Relaxed surfaces of AlGaSb2 (I-42d)

Miller indices refer to the conventional cell with roughly a = 6.1 Å, c = 12.3 Å. A slab's termination, or an adsorbate's site, needn't be the most stable one. Unless it was free, the lattice is the bulk crystal's, which may come from another functional.

A (001) slab (12 Al, 12 Ga and 24 Sb atoms), relaxed in r2SCAN+rVV10:
48
Lattice="6.1411 0 0 0 12.2822 0 0 0 32.6215" pbc="T T F"
Sb 1.854 3.896 7.035
Sb 3.933 1.845 7.05
Ga 5.972 2.875 8.565
Al 2.954 0.086 8.85
Al 2.669 5.536 8.93
Ga 1.041 10.353 8.958
Sb 1.517 7.741 9.965
Sb 4.706 10.753 10.092
Sb 4.749 4.598 10.212
Sb 1.325 1.533 10.34
Al 3.158 9.134 11.6
Al 3.059 3.086 11.687
Ga 0.049 6.259 11.693
Ga 6.038 12.241 11.855
Sb 1.549 4.664 13.223
Sb 1.584 10.7 13.196
Sb 4.515 1.529 13.301
Sb 4.625 7.683 13.262
Al 6.12 3.09 14.743
Ga 3.093 6.14 14.785
Al 0.042 9.219 14.773
Ga 3.016 12.261 14.809
Sb 1.482 1.535 16.311
Sb 4.608 4.607 16.323
Sb 1.568 7.676 16.311
Sb 4.608 10.745 16.299
Ga 3.016 3.092 17.812
Al 0.042 6.134 17.848
Ga 3.093 9.213 17.837
Al 6.12 12.263 17.879
Sb 4.515 1.542 19.321
Sb 1.584 4.653 19.425
Sb 4.625 7.67 19.359
Sb 1.549 10.689 19.398
Ga 6.038 3.112 20.767
Ga 0.049 9.093 20.929
Al 3.059 12.267 20.935
Al 3.158 6.218 21.022
Sb 1.325 1.538 22.282
Sb 4.749 10.755 22.409
Sb 4.706 4.599 22.53
Sb 1.517 7.612 22.656
Ga 1.041 5 23.664
Al 2.669 9.817 23.692
Al 2.954 2.985 23.772
Ga 5.972 0.196 24.057
Sb 3.933 1.226 25.572
Sb 1.854 11.456 25.587

A (110) slab (10 Al, 10 Ga and 20 Sb atoms), relaxed in r2SCAN+rVV10 with the first 16 atoms held:
40
Lattice="7.499 0 0 -2.47 7.0806 0 0 0 33.8416" pbc="T T F"
Ga 3.75 0 13.664
Sb 3.755 2.647 13.654
Al -1.235 3.54 13.664
Sb -1.218 6.204 13.674
Ga 0 0 15.835
Sb 0.005 2.647 15.846
Al 2.515 3.54 15.835
Sb 2.532 6.204 15.825
Al 3.75 0 18.006
Sb 3.767 2.664 18.017
Ga -1.235 3.54 18.006
Sb -1.23 6.187 17.996
Al 0 0 20.178
Sb 0.017 2.664 20.167
Ga 2.515 3.54 20.178
Sb 2.52 6.187 20.188
Sb -0.175 2.775 6.894
Sb 2.37 6.321 6.864
Ga 7.124 0.267 7.657
Al 2.133 3.815 7.671
Ga -1.213 3.528 9.24
Al 1.311 7.054 9.219
Sb -1.21 6.182 9.338
Sb 3.782 2.644 9.355
Al 7.489 0.008 11.511
Sb 0 2.675 11.461
Ga 2.503 3.546 11.51
Sb 2.502 6.199 11.474
Ga 3.738 0.006 22.332
Al 6.254 3.548 22.33
Sb 3.737 2.659 22.367
Sb -1.235 6.215 22.381
Sb 0.025 2.641 24.503
Sb 2.547 6.185 24.486
Al 2.546 3.514 24.622
Ga -2.448 7.069 24.602
Al 3.368 0.275 26.171
Ga 5.889 3.808 26.184
Sb -1.41 6.315 26.948
Sb 3.605 2.781 26.977

A (102) slab (16 Al, 16 Ga and 32 Sb atoms), relaxed in r2SCAN+rVV10 with the first 16 atoms held:
64
Lattice="6.1411 0 0 0 17.3312 0 0 0 29.4653" pbc="T T F"
Al 3.071 2.137 13.649
Sb 1.535 4.314 13.639
Ga 3.071 6.47 13.649
Sb 1.55 8.637 13.649
Ga 3.071 10.803 13.649
Al 3.071 15.136 13.649
Sb 1.521 17.302 13.649
Sb 1.535 12.959 13.66
Sb 4.606 2.117 15.826
Al 0 4.294 15.816
Sb 4.591 6.461 15.816
Al 0 8.627 15.816
Sb 4.606 10.804 15.805
Ga 0 12.96 15.816
Sb 4.621 15.126 15.816
Ga 0 17.293 15.816
Sb 4.409 2.15 6.866
Sb 4.42 6.468 6.878
Sb 4.384 10.789 6.888
Sb 4.36 15.136 6.872
Al 5.667 12.974 7.648
Ga 5.678 4.304 7.672
Ga 5.678 8.637 7.662
Al 5.663 17.295 7.658
Al 3.109 2.128 9.212
Al 3.099 6.468 9.216
Ga 3.096 10.808 9.231
Ga 3.099 15.134 9.229
Sb 1.549 4.297 9.345
Sb 1.554 8.645 9.331
Sb 1.556 12.97 9.329
Sb 1.551 17.292 9.341
Sb 4.595 2.135 11.454
Ga 6.126 4.302 11.5
Sb 4.581 6.459 11.462
Al 6.13 8.633 11.5
Sb 4.572 10.801 11.459
Al 6.129 12.967 11.498
Sb 4.583 15.143 11.45
Ga 6.126 17.301 11.498
Ga 3.056 2.13 17.965
Sb 1.524 4.297 18.011
Ga 3.055 6.462 17.967
Sb 1.513 8.62 18.015
Al 3.059 10.795 17.967
Sb 1.501 12.962 18.007
Al 3.059 15.13 17.966
Sb 1.511 17.304 18.004
Sb 4.62 2.135 20.121
Sb 4.621 6.471 20.125
Sb 4.627 10.793 20.136
Sb 4.625 15.118 20.134
Ga 0.029 8.629 20.236
Ga 0.025 12.955 20.234
Al 0.029 17.295 20.25
Al 0.039 4.303 20.253
Ga 2.607 2.127 21.793
Al 2.593 6.468 21.808
Al 2.596 10.789 21.818
Ga 2.608 15.126 21.803
Sb 1.338 4.282 22.6
Sb 1.29 8.626 22.594
Sb 1.313 12.974 22.578
Sb 1.349 17.295 22.587
